Relaxed structures from a DFT study of N on O's site next to a vacancy of O in MgO (Fm-3m)

They can include metastable forms and reference structures, such as a clean host or a free molecule. Learned potentials proposed many of the starting structures, and made any amorphous part.

A periodic cell (80 Mg, 1 N and 78 O atoms, net moment 1 μB), relaxed in r2SCAN:
159
Lattice="4.2038 8.4076 -8.4076 8.4076 8.4076 4.2038 8.4076 -8.4076 4.2038" pbc="T T T"
Mg 4.204 6.307 -6.307
O 6.307 6.31 -6.303
Mg 8.408 6.304 -6.304
Mg 6.306 8.4 -6.315
O 8.406 8.41 -6.302
O 8.403 2.105 -4.197
Mg 10.507 2.101 -4.201
O 12.614 2.104 -4.197
O 2.106 4.209 -4.209
Mg 4.206 4.204 -4.204
O 6.305 4.196 -4.212
Mg 8.407 4.202 -4.201
O 10.511 4.211 -4.194
O 4.203 6.306 -4.209
Mg 6.306 6.292 -4.208
O 8.41 6.305 -4.207
Mg 10.511 6.306 -4.201
O 6.306 8.427 -4.185
Mg 8.41 8.405 -4.2
O 10.516 8.41 -4.209
O 8.392 10.511 -4.187
Mg 10.522 10.509 -4.209
O 10.505 12.605 -4.196
O 12.612 14.713 -4.198
Mg 6.303 0.009 -2.103
O 8.405 0.002 -2.102
Mg 10.508 0.001 -2.105
O 12.614 0.003 -2.098
O 2.104 2.105 -2.1
Mg 4.203 2.104 -2.101
O 6.303 2.102 -2.101
Mg 8.405 2.104 -2.103
O 10.513 2.102 -2.098
Mg 12.604 2.102 -2.113
O 14.714 2.101 -2.114
O 4.198 4.198 -2.107
Mg 6.305 4.201 -2.101
O 8.412 4.198 -2.103
Mg 10.51 4.205 -2.1
O 12.616 4.2 -2.096
Mg 14.714 4.212 -2.115
O 16.808 4.197 -2.095
O 6.305 6.262 -2.137
Mg 8.414 6.297 -2.097
O 10.517 6.304 -2.103
Mg 12.613 6.304 -2.101
O 14.708 6.3 -2.096
Mg 6.305 8.301 -2.065
O 8.434 8.42 -2.137
Mg 10.522 8.398 -2.1
O 12.615 8.405 -2.102
Mg 14.716 8.408 -2.105
O 16.786 8.411 -2.074
Mg 8.507 10.499 -2.091
O 10.533 10.513 -2.105
Mg 12.618 10.51 -2.1
O 14.709 10.513 -2.102
Mg 16.808 10.506 -2.093
Mg 10.523 12.619 -2.101
O 12.614 12.614 -2.103
Mg 14.713 12.611 -2.103
Mg 14.714 2.099 -0.089
Mg 6.304 -2.092 0.008
O 8.402 -2.104 -0.006
Mg 10.51 -2.101 -0.001
O 2.108 -0.001 0.006
Mg 4.202 0.002 -0.001
O 6.303 0.002 0.002
Mg 8.404 0.002 -0.002
O 10.502 0.003 -0.007
Mg 12.609 -0.002 0.002
Mg 2.102 2.102 -0.006
O 4.204 2.102 0
Mg 6.304 2.107 -0.001
O 8.402 2.102 -0.001
Mg 10.495 2.101 -0.008
O 12.628 2.103 0.016
Mg 4.204 4.208 -0.002
O 6.303 4.203 0.001
Mg 8.402 4.208 0
O 10.518 4.195 0.004
Mg 12.61 4.202 0.002
O 14.712 4.187 0.018
Mg 16.816 4.204 0.001
Mg 6.304 6.345 0.003
O 8.435 6.279 -0.003
Mg 10.506 6.307 0.001
O 12.614 6.302 0.005
Mg 14.713 6.32 -0.008
O 16.807 6.3 0.008
Mg 18.916 6.309 -0.005
Mg 8.366 8.412 -0.004
O 10.511 8.41 -0.002
Mg 12.61 8.41 0
O 14.705 8.409 0.006
Mg 16.816 8.41 -0.003
O 18.916 8.408 0.004
Mg 10.52 10.509 0.01
O 12.612 10.51 0.001
Mg 14.712 10.51 0.001
O 4.203 -4.2 2.102
Mg 6.305 -4.199 2.116
O 8.406 -4.2 2.102
Mg 10.508 -4.203 2.101
O 6.305 -2.104 2.098
Mg 8.407 -2.104 2.102
O 10.503 -2.103 2.095
Mg 12.604 -2.111 2.105
Mg 6.306 0 2.103
O 8.403 -0.002 2.098
Mg 10.498 -0.01 2.101
O 12.585 0.012 2.066
Mg 4.211 2.103 2.091
O 6.301 2.102 2.105
Mg 8.401 2.104 2.1
O 10.486 2.105 2.097
Mg 12.511 2.091 2.112
Mg 6.303 4.211 2.1
O 8.405 4.202 2.105
Mg 10.494 4.212 2.102
O 12.628 4.188 2.1
O 16.798 4.188 2.1
Mg 14.713 4.295 2.105
O 6.302 6.284 2.125
Mg 8.401 6.313 2.096
O 10.516 6.301 2.104
Mg 12.602 6.318 2.102
O 14.711 6.321 2.103
Mg 16.822 6.318 2.1
O 18.913 6.304 2.101
O 8.434 8.411 2.129
Mg 10.504 8.408 2.1
O 12.609 8.409 2.104
Mg 8.407 -4.203 4.204
O 10.503 -4.208 4.203
O 8.408 -2.102 4.203
Mg 10.512 -2.1 4.202
O 12.582 -2.129 4.2
Mg 8.411 -0.002 4.203
O 10.508 0.002 4.199
Mg 12.651 0.004 4.199
N 14.712 0.029 4.174
O 8.408 2.102 4.203
Mg 10.499 2.102 4.212
O 12.585 2.137 4.191
O 16.84 2.137 4.191
Mg 8.406 4.208 4.203
O 10.504 4.21 4.201
Mg 12.608 4.201 4.206
O 14.712 4.186 4.184
Mg 16.817 4.201 4.205
Mg 10.506 6.307 4.203
O 12.615 6.304 4.202
Mg 8.404 8.407 4.2
Mg 14.712 2.065 4.31
Mg 12.614 -2.095 6.3
Mg 14.711 -0.003 6.266
O 14.712 2.136 6.35
Mg 16.82 2.098 6.314

A periodic cell (80 Mg, 1 N and 78 O atoms, charge -1), relaxed in r2SCAN:
159
Lattice="4.2038 8.4076 -8.4076 8.4076 8.4076 4.2038 8.4076 -8.4076 4.2038" pbc="T T T"
O 8.403 4.21 -6.301
Mg 4.204 6.307 -6.306
O 6.306 6.305 -6.306
Mg 8.408 6.304 -6.304
Mg 6.306 8.407 -6.304
O 8.405 12.607 -6.304
O 8.401 2.105 -4.198
Mg 10.508 2.101 -4.206
O 12.614 2.104 -4.196
O 2.109 4.211 -4.204
Mg 4.204 4.205 -4.203
O 6.303 4.197 -4.21
Mg 8.407 4.204 -4.203
O 10.51 4.211 -4.197
O 4.2 6.302 -4.211
Mg 6.306 6.303 -4.203
O 8.412 6.302 -4.209
Mg 10.51 6.307 -4.202
O 6.306 8.399 -4.214
Mg 8.407 8.409 -4.198
O 10.521 8.407 -4.212
O 8.422 10.511 -4.217
Mg 10.514 10.509 -4.204
O 10.512 12.606 -4.198
O 12.613 14.712 -4.197
Mg 6.303 0 -2.102
O 8.403 0 -2.103
Mg 10.509 0 -2.106
O 12.611 0 -2.103
O 2.109 2.105 -2.094
Mg 4.202 2.103 -2.1
O 6.303 2.101 -2.1
Mg 8.406 2.103 -2.104
O 10.506 2.101 -2.106
Mg 12.61 2.102 -2.104
O 14.714 2.101 -2.1
O 4.2 4.198 -2.104
Mg 6.305 4.207 -2.1
O 8.41 4.198 -2.105
Mg 10.509 4.205 -2.101
O 12.611 4.204 -2.103
Mg 14.714 4.206 -2.104
O 6.305 6.27 -2.136
Mg 8.406 6.307 -2.097
O 10.518 6.302 -2.104
Mg 12.612 6.304 -2.101
O 14.706 6.305 -2.101
Mg 6.305 8.385 -2.057
O 8.45 8.4 -2.135
Mg 10.511 8.405 -2.1
O 12.612 8.408 -2.101
Mg 14.715 8.408 -2.104
O 16.78 8.408 -2.068
Mg 8.42 10.504 -2.096
O 10.519 10.512 -2.104
Mg 12.611 10.51 -2.101
O 14.703 10.512 -2.097
Mg 10.512 12.613 -2.101
O 12.611 12.612 -2.102
Mg 14.713 12.61 -2.103
Mg 6.305 -2.104 0.001
O 8.406 -2.1 -0.001
Mg 10.51 -2.101 -0.001
O 2.11 0 0.01
Mg 4.203 0 0.003
O 6.305 0 0
Mg 8.407 0 -0.002
O 10.499 0 -0.01
Mg 12.613 0.001 0.003
Mg 2.101 2.101 0.002
O 4.205 2.101 0.003
Mg 6.306 2.106 0
O 8.405 2.101 -0.003
Mg 10.506 2.101 -0.003
O 12.598 2.104 -0.015
Mg 14.713 2.099 0.003
Mg 4.205 4.208 0.001
O 6.305 4.201 0
Mg 8.405 4.209 0
O 10.513 4.198 -0.002
Mg 12.612 4.201 0.002
O 14.712 4.218 -0.013
Mg 16.814 4.203 0.002
O 8.44 6.273 0
Mg 10.505 6.308 0.001
O 12.609 6.307 0.001
Mg 14.712 6.309 -0.002
O 16.81 6.305 0.005
Mg 18.916 6.308 -0.004
Mg 6.305 6.352 0.001
Mg 8.36 8.411 -0.002
O 10.514 8.408 0.002
Mg 12.607 8.407 0.001
O 14.703 8.408 0.009
Mg 16.815 8.408 -0.004
O 18.915 8.408 0.003
Mg 10.51 10.509 0.004
O 12.61 10.509 0.002
Mg 14.711 10.509 -0.001
Mg 6.305 -4.205 2.106
O 8.41 -4.198 2.107
Mg 10.508 -4.204 2.103
O 6.307 -2.099 2.103
Mg 8.408 -2.104 2.102
O 10.501 -2.106 2.098
Mg 12.613 -2.1 2.106
O 4.208 0 2.102
Mg 6.307 0 2.103
O 8.407 0 2.098
Mg 10.508 -0.002 2.102
O 12.569 -0.008 2.067
Mg 4.206 2.104 2.102
O 6.31 2.101 2.099
Mg 8.408 2.104 2.1
O 10.5 2.104 2.097
Mg 12.599 2.096 2.107
Mg 6.305 4.209 2.101
O 8.409 4.199 2.105
Mg 10.505 4.207 2.102
O 12.598 4.218 2.1
Mg 14.713 4.201 2.105
O 16.828 4.218 2.1
O 6.305 6.275 2.134
Mg 8.401 6.313 2.097
O 10.512 6.306 2.107
Mg 12.608 6.307 2.103
O 14.711 6.307 2.104
Mg 16.815 6.307 2.1
O 18.918 6.309 2.1
O 8.439 8.409 2.137
Mg 10.504 8.408 2.102
O 12.611 8.408 2.106
Mg 8.407 -4.204 4.204
O 10.503 -4.211 4.206
O 8.408 -2.102 4.203
Mg 10.513 -2.1 4.203
O 12.578 -2.135 4.203
Mg 8.411 -0.001 4.203
O 10.504 0 4.203
Mg 12.657 0.003 4.201
N 14.712 0.004 4.2
O 8.408 2.102 4.203
Mg 10.508 2.101 4.206
O 12.568 2.135 4.212
Mg 14.713 2.057 4.227
O 16.857 2.135 4.213
Mg 8.406 4.207 4.203
O 10.5 4.211 4.205
Mg 12.612 4.199 4.203
O 14.713 4.214 4.213
Mg 16.813 4.199 4.203
Mg 10.507 6.306 4.204
O 12.612 6.308 4.206
Mg 12.615 -2.096 6.3
Mg 14.712 0 6.26
Mg 12.611 2.097 6.305
O 14.712 2.136 6.342
Mg 16.813 2.097 6.306
Mg 16.812 0 8.405

The perfect supercell (175 Mg and 175 O atoms), relaxed in r2SCAN:
350
Lattice="-14.7133 -6.3057 0 0 -6.3057 14.7133 2.1019 10.5095 12.6114" pbc="T T T"
Mg 0 0 0
Mg -12.612 -6.305 2.102
O -12.612 -4.204 2.102
Mg -10.51 -4.204 2.102
O -8.408 -4.204 2.102
Mg -8.408 -2.102 2.102
O -6.306 -2.102 2.102
Mg -4.204 -2.102 2.102
Mg -2.102 0 2.102
O 0 0 2.102
O -12.612 -6.305 4.204
Mg -10.51 -6.305 4.204
Mg -12.612 -4.204 4.204
O -10.51 -4.204 4.204
Mg -8.408 -4.204 4.204
O -6.306 -4.204 4.204
Mg -10.51 -2.102 4.204
O -8.408 -2.102 4.204
Mg -6.306 -2.102 4.204
O -4.204 -2.102 4.204
Mg -2.102 -2.102 4.204
O -6.306 0 4.204
Mg -4.204 0 4.204
O -2.102 0 4.204
Mg 0 0 4.204
Mg -2.102 2.102 4.204
O 0 2.102 4.204
Mg -12.612 -6.305 6.306
O -10.51 -6.305 6.306
Mg -8.408 -6.305 6.306
O -12.612 -4.204 6.306
Mg -10.51 -4.204 6.306
O -8.408 -4.204 6.306
Mg -6.306 -4.204 6.306
O -4.204 -4.204 6.306
Mg -12.612 -2.102 6.306
O -10.51 -2.102 6.306
Mg -8.408 -2.102 6.306
O -6.306 -2.102 6.306
Mg -4.204 -2.102 6.306
O -2.102 -2.102 6.306
Mg 0 -2.102 6.306
Mg -10.51 0 6.306
O -8.408 0 6.306
Mg -6.306 0 6.306
O -4.204 0 6.306
Mg -2.102 0 6.306
O 0 0 6.306
O -6.306 2.102 6.306
Mg -4.204 2.102 6.306
O -2.102 2.102 6.306
Mg 0 2.102 6.306
O 0 4.204 6.306
Mg -12.612 -8.407 8.408
O -12.612 -6.305 8.408
Mg -10.51 -6.305 8.408
O -8.408 -6.305 8.408
Mg -6.306 -6.305 8.408
Mg -12.612 -4.204 8.408
O -10.51 -4.204 8.408
Mg -8.408 -4.204 8.408
O -6.306 -4.204 8.408
Mg -4.204 -4.204 8.408
O -2.102 -4.204 8.408
O -12.612 -2.102 8.408
Mg -10.51 -2.102 8.408
O -8.408 -2.102 8.408
Mg -6.306 -2.102 8.408
O -4.204 -2.102 8.408
Mg -2.102 -2.102 8.408
O -0.001 -2.102 8.408
Mg -12.612 0 8.408
O -10.51 0 8.408
Mg -8.408 0 8.408
O -6.306 0 8.408
Mg -4.204 0 8.408
O -2.102 0 8.408
Mg 0 0 8.408
O -8.408 2.102 8.408
Mg -6.306 2.102 8.408
O -4.204 2.102 8.408
Mg -2.102 2.102 8.408
O 0 2.102 8.408
Mg -4.204 4.204 8.408
O -2.102 4.204 8.408
Mg 0 4.204 8.408
O 0 6.306 8.408
O -12.612 -8.407 10.51
Mg -10.51 -8.407 10.51
Mg -12.612 -6.305 10.51
O -10.51 -6.305 10.51
Mg -8.408 -6.305 10.51
O -6.306 -6.305 10.51
Mg -4.204 -6.305 10.51
O -12.612 -4.204 10.51
Mg -10.51 -4.204 10.51
O -8.408 -4.204 10.51
Mg -6.306 -4.204 10.51
O -4.204 -4.204 10.51
Mg -2.102 -4.204 10.51
O 0 -4.204 10.51
Mg -12.612 -2.102 10.51
O -10.51 -2.102 10.51
Mg -8.408 -2.102 10.51
O -6.306 -2.102 10.51
Mg -4.204 -2.102 10.51
O -2.102 -2.102 10.51
Mg -0.001 -2.102 10.51
O -12.612 0 10.51
Mg -10.51 0 10.51
O -8.408 0 10.51
Mg -6.306 0 10.51
O -4.204 0 10.51
Mg -2.102 0 10.51
O -0.001 0 10.51
Mg -12.612 2.102 10.51
O -10.51 2.102 10.51
Mg -8.408 2.102 10.51
O -6.306 2.102 10.51
Mg -4.204 2.102 10.51
O -2.102 2.102 10.51
Mg 0 2.102 10.51
O -8.408 4.204 10.51
Mg -6.306 4.204 10.51
O -4.204 4.204 10.51
Mg -2.102 4.204 10.51
O 0 4.204 10.51
O -2.102 6.306 10.51
Mg 0 6.306 10.51
O -12.612 -10.509 12.611
Mg -12.612 -8.407 12.611
O -10.51 -8.407 12.612
Mg -8.408 -8.407 12.611
O -12.612 -6.305 12.611
Mg -10.51 -6.305 12.611
O -8.408 -6.305 12.612
Mg -6.306 -6.305 12.611
O -4.204 -6.305 12.611
Mg -2.102 -6.305 12.611
Mg -12.612 -4.204 12.612
O -10.51 -4.204 12.612
Mg -8.408 -4.204 12.612
O -6.306 -4.204 12.612
Mg -4.204 -4.204 12.611
O -2.102 -4.204 12.611
Mg 0 -4.204 12.611
O -12.612 -2.102 12.611
Mg -10.51 -2.102 12.611
O -8.408 -2.102 12.611
Mg -6.306 -2.102 12.612
O -4.204 -2.102 12.612
Mg -2.102 -2.102 12.611
O 0 -2.102 12.611
Mg -12.612 0 12.611
O -10.51 0 12.611
Mg -8.408 0 12.611
O -6.306 0 12.612
Mg -4.204 0 12.611
O -2.102 0 12.611
Mg -0.001 0 12.611
O -12.612 2.102 12.611
Mg -10.51 2.102 12.611
O -8.408 2.102 12.611
Mg -6.306 2.102 12.611
O -4.204 2.102 12.611
Mg -2.102 2.102 12.611
O 0 2.102 12.611
O -10.51 4.204 12.611
Mg -8.408 4.204 12.611
O -6.306 4.204 12.611
Mg -4.204 4.204 12.611
O -2.102 4.204 12.611
Mg 0 4.204 12.611
Mg -6.306 6.306 12.611
O -4.204 6.306 12.611
Mg -2.102 6.306 12.611
O -0.001 6.306 12.611
O -2.102 8.408 12.611
Mg 0 8.408 12.611
Mg -12.612 -10.509 14.713
O -10.51 -10.509 14.713
O -12.612 -8.407 14.713
Mg -10.51 -8.407 14.713
O -8.408 -8.407 14.713
Mg -6.306 -8.407 14.713
Mg -12.612 -6.305 14.713
O -10.51 -6.305 14.713
Mg -8.408 -6.305 14.713
O -6.306 -6.305 14.713
Mg -4.204 -6.305 14.713
O -2.102 -6.305 14.713
O -12.612 -4.204 14.713
Mg -10.51 -4.204 14.713
O -8.408 -4.204 14.713
Mg -6.306 -4.204 14.713
O -4.204 -4.204 14.713
Mg -2.102 -4.204 14.713
O 0 -4.204 14.713
Mg -12.612 -2.102 14.713
O -10.51 -2.102 14.713
Mg -8.408 -2.102 14.713
O -6.306 -2.102 14.713
Mg -4.204 -2.102 14.713
O -2.102 -2.102 14.713
Mg 0 -2.102 14.713
O -12.612 0 14.713
Mg -10.51 0 14.713
O -8.408 0 14.713
Mg -6.306 0 14.713
O -4.204 0 14.713
Mg -2.102 0 14.713
O -0.001 0 14.713
Mg -12.612 2.102 14.713
O -10.51 2.102 14.713
Mg -8.408 2.102 14.713
O -6.306 2.102 14.713
Mg -4.204 2.102 14.713
O -2.102 2.102 14.713
Mg -0.001 2.102 14.713
O -8.408 4.204 14.713
Mg -6.306 4.204 14.713
O -4.204 4.204 14.713
Mg -2.102 4.204 14.713
O 0 4.204 14.713
Mg -4.204 6.306 14.713
O -2.102 6.306 14.713
Mg 0 6.306 14.713
O 0 8.408 14.713
Mg -12.612 -8.407 16.815
O -10.51 -8.407 16.815
O -12.612 -6.305 16.815
Mg -10.51 -6.305 16.815
O -8.408 -6.305 16.815
Mg -6.306 -6.305 16.815
O -4.204 -6.305 16.815
Mg -12.612 -4.204 16.815
O -10.51 -4.204 16.815
Mg -8.408 -4.204 16.815
O -6.306 -4.204 16.815
Mg -4.204 -4.204 16.815
O -2.102 -4.204 16.815
Mg 0 -4.204 16.815
O -12.612 -2.102 16.815
Mg -10.51 -2.102 16.815
O -8.408 -2.102 16.815
Mg -6.306 -2.102 16.815
O -4.204 -2.102 16.815
Mg -2.102 -2.102 16.815
O 0 -2.102 16.815
Mg -12.612 0 16.815
O -10.51 0 16.815
Mg -8.408 0 16.815
O -6.306 0 16.815
Mg -4.204 0 16.815
O -2.102 0 16.815
Mg 0 0 16.815
O -12.612 2.102 16.815
Mg -10.51 2.102 16.815
O -8.408 2.102 16.815
Mg -6.306 2.102 16.815
O -4.204 2.102 16.815
Mg -2.102 2.102 16.815
O 0 2.102 16.815
O -6.306 4.204 16.815
Mg -4.204 4.204 16.815
O -2.102 4.204 16.815
Mg 0 4.204 16.815
Mg -2.102 6.306 16.815
O 0 6.306 16.815
O -12.612 -8.407 18.917
Mg -12.612 -6.305 18.917
O -10.51 -6.305 18.917
Mg -8.408 -6.305 18.917
O -12.612 -4.204 18.917
Mg -10.51 -4.204 18.917
O -8.408 -4.204 18.917
Mg -6.306 -4.204 18.917
O -4.204 -4.204 18.917
Mg -12.612 -2.102 18.917
O -10.51 -2.102 18.917
Mg -8.408 -2.102 18.917
O -6.306 -2.102 18.917
Mg -4.204 -2.102 18.917
O -2.102 -2.102 18.917
Mg 0 -2.102 18.917
O -12.612 0 18.917
Mg -10.51 0 18.917
O -8.408 0 18.917
Mg -6.306 0 18.917
O -4.204 0 18.917
Mg -2.102 0 18.917
O 0 0 18.917
O -10.51 2.102 18.917
Mg -8.408 2.102 18.917
O -6.306 2.102 18.917
Mg -4.204 2.102 18.917
O -2.102 2.102 18.917
Mg 0 2.102 18.917
O -4.204 4.204 18.917
Mg -2.102 4.204 18.917
O 0 4.204 18.917
Mg 0 6.306 18.917
O -12.612 -6.305 21.019
Mg -12.612 -4.204 21.019
O -10.51 -4.204 21.019
Mg -8.408 -4.204 21.019
O -12.612 -2.102 21.019
Mg -10.51 -2.102 21.019
O -8.408 -2.102 21.019
Mg -6.306 -2.102 21.019
O -4.204 -2.102 21.019
Mg -2.102 -2.102 21.019
Mg -12.612 0 21.019
O -10.51 0 21.019
Mg -8.408 0 21.019
O -6.306 0 21.019
Mg -4.204 0 21.019
O -2.102 0 21.019
Mg 0 0 21.019
O -8.408 2.102 21.019
Mg -6.306 2.102 21.019
O -4.204 2.102 21.019
Mg -2.102 2.102 21.019
O 0 2.102 21.019
O -2.102 4.204 21.019
Mg 0 4.204 21.019
O -12.612 -4.204 23.121
Mg -10.51 -4.204 23.121
Mg -12.612 -2.102 23.121
O -10.51 -2.102 23.121
Mg -8.408 -2.102 23.121
O -6.306 -2.102 23.121
Mg -10.51 0 23.121
O -8.408 0 23.121
Mg -6.306 0 23.121
O -4.204 0 23.121
Mg -2.102 0 23.121
O -6.306 2.102 23.121
Mg -4.204 2.102 23.121
O -2.102 2.102 23.121
Mg 0 2.102 23.121
O 0 4.204 23.121
O -12.612 -2.102 25.223
Mg -10.51 -2.102 25.223
Mg -8.408 0 25.223
O -6.306 0 25.223
Mg -4.204 0 25.223
O -4.204 2.102 25.223
Mg -2.102 2.102 25.223
O 0 2.102 25.223
